Relaxed structures from a DFT study of the aqueous cleavage of the Ge-O bond of Ge(OH)3-OSi(OH)3 (a cluster model of SiGe's oxide) by F⁻; 3 further explicit waters

They can include metastable forms and fragments. Learned potentials proposed many of the starting structures.

The reactants' complex (1 F, 1 Ge, 12 H, 10 O and 1 Si atoms, charge -1, singlet), relaxed in B3LYP-D4 in a continuum of water:
25
pbc="F F F"
O -0.714 0.818 -1.709
Si 0.897 1.043 -1.584
O 1.777 -0.224 -2.109
O 1.342 2.26 -2.584
O 1.292 1.423 -0.037
Ge 0.964 0.86 1.613
O -0.116 1.977 2.443
O 2.462 0.918 2.55
O 0.345 -0.804 1.552
F -1.826 -0.652 0.124
O 1.384 -2.394 -0.562
O -1.272 -2.861 -1.225
O -2.608 1.427 1.543
H -1.177 0.26 -1.025
H 1.692 -1.066 -1.581
H 0.893 3.113 -2.5
H -1.061 1.827 2.162
H 3.202 0.479 2.1
H -0.528 -0.825 1.062
H 1.195 -1.926 0.279
H 0.485 -2.67 -0.865
H -1.561 -2.042 -0.748
H -1.458 -2.686 -2.16
H -3.208 1.134 2.245
H -2.403 0.611 1.016

The products' complex (1 F, 1 Ge, 12 H, 10 O and 1 Si atoms, charge -1, singlet), relaxed in B3LYP-D4 in a continuum of water:
25
pbc="F F F"
O -0.274 2.245 -1.029
Si -0.072 2.631 0.549
O -0.252 4.254 0.724
O -1.24 1.947 1.461
O 1.431 2.268 1.079
Ge -1.213 -1.473 -0.228
O -0.319 -1.504 1.348
O -0.692 -0.347 -1.556
O -2.416 -0.219 0.452
F 0.093 -2.711 -0.855
O 2.532 -1.644 -1.371
O 2.158 -0.301 1.054
O -2.499 -2.682 -0.579
H -0.412 1.288 -1.256
H 0.504 4.821 0.508
H -1.719 1.154 1.086
H -0.79 -0.963 2.001
H 0.005 -0.742 -2.103
H -3.096 0.025 -0.194
H 3.229 -2.317 -1.348
H 2.424 -0.685 0.187
H 1.732 1.317 1.033
H 1.3 -0.75 1.24
H 1.694 -2.136 -1.221
H -2.108 -3.474 -0.981

An intermediate (1 F, 1 Ge, 12 H, 10 O and 1 Si atoms, charge -1, singlet), relaxed in B3LYP-D4 in a continuum of water:
25
pbc="F F F"
O 1.862 -0.276 -2.185
Si 0.683 0.642 -1.519
O 1.338 1.878 -0.637
O -0.108 1.248 -2.821
O -0.283 -0.225 -0.552
Ge -1.136 0.002 1.065
O -1.062 -1.784 1.358
O 0.182 1.079 1.693
O -2.595 0.722 0.262
F -2.026 0.192 2.727
O 1.387 -2.983 1.145
O -2.423 2.356 -1.913
O 3.252 -1.618 -0.303
H 2.421 -0.773 -1.53
H 1.073 1.829 0.309
H -0.953 1.713 -2.593
H -1.47 -1.991 2.214
H -0.053 1.443 2.561
H -3.258 0.96 0.93
H 0.497 -2.555 1.201
H 1.226 -3.843 0.728
H -2.288 3.263 -1.597
H -2.521 1.81 -1.092
H 2.573 -2.091 0.243
H 3.681 -0.999 0.308

A reactant or product on its own (1 Ge, 6 H, 7 O and 1 Si atoms, singlet), relaxed in B3LYP-D4 in a continuum of water:
15
pbc="F F F"
O -1.145 -2.128 1.413
Si -1.057 -1.07 0.176
O -1.79 -1.889 -1.027
O -1.764 0.378 0.505
O 0.479 -0.674 -0.19
Ge 1.446 0.813 -0.302
O 2.186 0.956 -1.899
O 0.4 2.188 0.1
O 2.875 0.705 0.73
H -0.761 -1.883 2.269
H -1.854 -1.479 -1.903
H -2.7 0.43 0.749
H 1.532 1.091 -2.604
H -0.502 1.864 0.307
H 2.654 0.698 1.676
